Relaxed surfaces of U3Ni3Sn4 (I-43d)

Miller indices refer to the conventional cell with roughly a = 9.4 Å. A slab's termination, or an adsorbate's site, needn't be the most stable one. Unless it was free, the lattice is the bulk crystal's, which may come from another functional.

A (110) slab (12 Ni, 16 Sn and 12 U atoms, net moment 0.2 μB), relaxed in r2SCAN with the first 14 atoms held:
40
Lattice="8.1577 0 0 -2.7257 7.7252 0 0 0 28.7652" pbc="T T F"
Sn 4.972 7.044 12.115
Ni 7.46 1.874 12.7
U 2.012 5.725 12.714
Sn 4.986 1.248 13.312
Ni 3.375 3.309 13.542
U 6.09 4.279 13.544
Sn 0.893 3.098 14.382
Sn -0.468 6.961 14.383
U 7.45 0.407 15.216
Ni 2.01 7.173 15.201
Sn 3.61 5.099 15.453
U 3.37 1.854 16.046
Ni 6.089 5.699 16.048
Sn 6.339 3.16 16.651
Sn 4.767 3.33 7.936
Sn 0.763 1.292 8.703
Ni -0.945 3.23 8.697
U 1.827 4.273 8.674
Ni 3.147 1.89 9.37
U 6.065 5.832 9.445
Sn 0.89 7.098 9.831
U 6.074 1.388 10.21
Ni 3.301 6.167 10.317
Sn 4.002 3.771 11.012
Sn -0.106 3.794 11.093
Ni -0.699 6.244 11.819
U 2.026 1.37 11.885
Ni 0.673 2.324 16.919
U 0.653 5.215 16.883
Sn -1.467 7.622 17.65
Sn 2.633 7.611 17.738
Ni 4.662 2.276 18.463
U 4.713 5.217 18.558
Sn 2.245 3.21 18.922
U 7.441 1.943 19.293
Ni 1.809 5.731 19.403
U 3.192 0.388 20.084
Sn -0.577 5.126 20.074
Ni -2.278 7.043 20.053
Sn 3.427 7.191 20.805

A (110) slab (12 Ni, 16 Sn and 12 U atoms, net moment 0.6 μB), relaxed in r2SCAN with the first 15 atoms held:
40
Lattice="8.1577 0 0 -2.7257 7.7252 0 0 0 27.9282" pbc="T T F"
U 2.016 1.383 11.88
Ni -0.704 6.213 11.875
Sn 4.972 7.044 12.116
Ni 7.46 1.874 12.701
U 2.012 5.725 12.715
Sn 4.986 1.248 13.313
Ni 3.375 3.309 13.543
U 6.09 4.279 13.545
Sn 0.893 3.098 14.383
Sn -0.468 6.961 14.384
U 7.45 0.407 15.217
Ni 2.01 7.173 15.202
Sn 3.61 5.099 15.454
U 3.37 1.854 16.047
Ni 6.089 5.699 16.049
Sn 3.947 7.33 7.685
Sn 4.861 3.207 7.895
Sn 0.844 1.241 8.553
U 1.958 4.344 8.593
Ni -0.898 3.144 8.729
Ni 3.163 1.909 9.391
U -1.98 5.777 9.447
Sn 0.936 7.101 9.927
Ni 3.441 6.255 10.071
U 6.066 1.449 10.306
Sn 3.973 3.85 11.006
Sn -0.02 3.802 11.089
Sn 6.336 3.187 16.611
Ni 0.659 2.369 16.924
U 0.651 5.246 16.902
Sn -1.488 7.648 17.594
Sn 2.676 7.6 17.773
Ni 4.674 2.277 18.443
U 4.718 5.228 18.559
Sn 2.248 3.19 18.92
Ni 1.655 5.672 19.197
U 7.441 1.935 19.287
U 3.181 0.4 20.012
Ni -1.911 7.296 20.056
Sn -0.658 5.089 20.196

A (211) slab (18 Ni, 24 Sn and 18 U atoms, net moment 0.4 μB), relaxed in r2SCAN with the first 20 atoms held:
60
Lattice="8.1577 0 0 -0.0195 13.3464 0 0 0 26.1796" pbc="T T F"
Sn 2.257 7.682 11.573
Sn 6.339 12.214 11.575
U 7.45 9.112 11.708
U 3.37 10.781 11.704
U 4.742 1.6 12.193
U 0.659 4.94 12.187
Ni 4.736 8.274 12.175
Ni 0.655 11.6 12.198
Ni 2.028 2.434 12.659
Ni 6.101 4.098 12.671
Sn 6.336 6.604 13.43
Sn 2.246 13.276 13.429
Sn 7.711 2.198 13.501
Sn 3.618 4.336 13.503
Ni 0.657 7.421 13.645
Ni 4.728 12.435 13.636
Sn 1.272 9.928 14.12
Sn 5.35 9.93 14.116
U 3.371 7.431 14.605
U 7.444 12.433 14.607
Sn 7.672 1.138 7.639
Sn 3.595 5.439 7.648
U 4.687 2.426 7.963
U 0.612 4.133 7.969
Ni 1.892 1.697 8.51
Ni 5.965 4.878 8.542
U 2.053 8.286 8.512
U 6.16 11.638 8.504
Ni 7.534 9.186 9.145
Ni 3.457 10.735 9.132
Sn 7.621 6.664 9.427
Sn 3.534 13.252 9.445
Sn 5.028 8.791 9.561
Sn 0.949 11.129 9.574
Ni 6.029 0.737 9.718
Ni 1.954 5.814 9.715
Sn 6.755 3.202 10.301
Sn 2.682 3.346 10.293
U 0.691 0.786 10.713
U 4.761 5.772 10.72
Sn 5.052 1.062 15.288
Sn 0.904 5.429 15.306
U 2.106 2.368 15.465
U 6.08 4.117 15.585
U 7.378 8.243 15.994
U 3.318 11.696 15.999
Ni 7.45 1.657 16.13
Ni 3.366 4.876 16.122
Ni 4.517 9 16.526
Ni 0.41 10.932 16.547
Ni 3.407 0.945 17.243
Sn 2.06 9.079 17.239
Ni 7.403 5.634 17.287
Sn 6.121 10.908 17.286
Sn 4.977 6.58 17.376
Sn 0.936 13.344 17.4
Sn 0.11 3.273 17.998
U 5.998 0.732 18.197
U 1.898 5.976 18.182
Sn 3.412 3.276 18.335

A (310) slab (24 Ni, 32 Sn and 24 U atoms, net moment 1.7 μB), relaxed in r2SCAN with the first 32 atoms held:
80
Lattice="9.4437 0 0 -4.6922 14.9136 0 0 0 27.7201" pbc="T T F"
U -2.381 7.827 11.809
U -0.015 11.557 11.812
Sn 0.715 2.022 11.912
Sn 3.948 6.972 11.977
Sn 1.598 14.428 11.98
U 1.148 5.215 12.187
Ni 5.883 5.21 12.174
Sn 3.93 3.461 12.395
Sn -3.137 10.917 12.397
Sn 0.733 8.412 12.454
U 7.043 2.605 12.56
U 4.707 13.793 12.558
Ni 4.677 1.109 13.302
Ni 2.331 12.288 13.311
Sn -1.628 13.953 13.401
Ni -1.22 9.678 13.682
U 3.514 9.69 13.675
Sn -1.645 5.429 13.946
Ni -0.045 3.346 14.049
Ni 2.332 7.074 14.038
U 2.312 1.859 14.795
U 4.677 5.589 14.798
Sn 0.715 10.968 14.898
Sn 8.64 1.004 14.963
Sn 6.29 8.46 14.966
Ni -3.561 14.156 15.16
U 1.148 14.161 15.173
Sn 5.425 2.444 15.44
Sn 1.556 4.949 15.383
Sn 3.93 12.406 15.381
U -0.045 7.825 15.544
U -2.401 11.551 15.546
Sn 2.567 1.861 7.907
Ni 3.712 6.658 8.118
Ni 4.608 0.528 8.477
Sn 1.611 5.425 8.835
Sn 5.701 8.059 8.823
Sn -0.76 13.041 8.891
U -0.103 2.769 9.004
U 2.35 13.805 9.006
Sn 6.327 2.107 9.341
Sn -0.795 9.122 9.274
U -3.331 11.201 9.307
Sn -3.96 14.454 9.321
Ni 0.851 11.106 9.452
U 4.645 4.788 9.624
U 2.427 8.453 9.649
Ni 2.314 3.298 10.26
Sn 7.725 5.142 10.306
Ni 0.14 6.964 10.281
Ni 8.201 0.819 10.614
U 3.555 0.737 10.752
Ni 4.753 9.324 10.911
Sn 3.097 11.347 10.876
Ni -2.4 13.079 10.991
Ni 6.968 6.304 16.359
Sn 3.146 7.987 16.382
Ni 4.758 10.094 16.417
U -1.159 3.771 16.635
Ni 3.402 3.632 16.8
Sn -1.607 14.321 16.753
Ni -0.083 12.256 17.129
Ni 6.999 1.189 17.177
U 2.297 10.804 17.6
U 4.694 14.612 17.732
Ni 1.079 8.086 17.868
Sn 5.45 4.895 18.013
U 5.897 8.256 18.09
Sn -0.706 9.868 18.084
Sn 1.518 2.485 18.25
U 2.307 5.586 18.347
U 4.632 1.627 18.424
Sn 1.655 13.807 18.435
Sn -0.885 6.526 18.483
Sn 5.171 11.524 18.646
Ni -0.202 4.165 18.917
Ni 2.532 0.291 19.025
Sn 7.324 2.631 19.467
U -1.371 12.7 19.478
Ni -2.323 10.545 19.815

A (111) slab (24 Ni, 32 Sn and 24 U atoms, net moment 0.7 μB), relaxed in r2SCAN with the first 33 atoms held:
80
Lattice="13.3134 0 0 -6.6567 11.5678 0 0 0 25.6249" pbc="T T F"
Sn -2.27 5.131 10.702
Sn 3.329 6.992 10.703
Sn -1.059 10.918 10.698
Sn 6.658 3.826 11.088
Ni 0.834 2.374 11.806
U 0.832 5.268 11.818
U -2.496 8.156 11.824
Ni -4.993 9.6 11.818
U 1.664 9.605 11.822
Ni 4.162 11.035 11.826
Sn 8.927 1.27 12.067
Sn 3.327 3.13 12.068
Sn 7.715 7.056 12.063
Sn 6.656 11.532 12.454
U 5.825 1.406 13.184
U 9.153 4.294 13.19
Ni -1.664 5.738 13.184
U 4.993 5.744 13.188
Ni 2.495 7.174 13.192
Ni -0.834 10.08 13.171
Sn -1.059 3.195 13.428
Sn 4.387 8.976 13.432
Sn -3.327 10.836 13.434
Sn 0.001 7.67 13.819
Ni 8.321 1.876 14.549
Ni 7.49 6.218 14.537
U 7.489 9.112 14.549
U 10.817 0.432 14.555
U 1.664 1.882 14.553
Ni 4.162 3.312 14.557
Sn 2.27 5.114 14.798
Sn -3.329 6.974 14.799
Sn 1.059 10.901 14.794
Sn 4.417 1.349 7.911
Sn 9.891 3.198 7.905
U -0.934 5.266 7.901
Sn 5.608 7.022 7.896
U 2.563 8.107 7.919
U -1.621 9.699 7.914
Sn 0.024 0.03 8.137
Ni -1.023 2.386 8.059
Ni 5.137 9.521 8.08
Ni -4.085 11.182 8.088
U 7.455 1.395 9.122
U 4.161 4.37 9.116
Ni 1.59 5.739 9.099
U 8.343 5.746 9.126
Ni -2.468 7.265 9.122
Ni 0.888 10.034 9.116
Sn 1.148 3.155 9.235
Sn -4.477 8.931 9.243
Sn 3.341 10.955 9.256
Sn 0.003 7.675 9.763
U 2.499 0.444 10.438
Ni 5.015 1.931 10.411
U 11.644 1.924 10.434
Ni 9.114 3.34 10.428
Ni 5.849 6.209 10.395
U 5.818 9.117 10.444
Sn 6.651 3.804 15.164
Ni -0.663 2.382 15.929
U -0.792 5.224 15.912
U 2.525 8.188 15.918
U -1.729 9.583 15.918
Ni 4.893 9.708 15.932
Ni -4.226 10.847 15.973
Sn 6.651 11.52 16.444
Sn 4.051 1.322 16.577
Sn 10.115 2.799 16.554
Sn 5.825 7.302 16.576
U 7.326 1.373 17.132
U 4.233 4.456 17.127
U 8.435 5.553 17.117
Ni 1.511 5.698 17.193
Ni -2.441 7.312 17.19
Ni 0.945 9.961 17.178
Sn 1.299 3.163 17.423
Sn -4.548 8.743 17.431
Sn 3.251 11.039 17.427
Sn 0.007 7.668 17.825
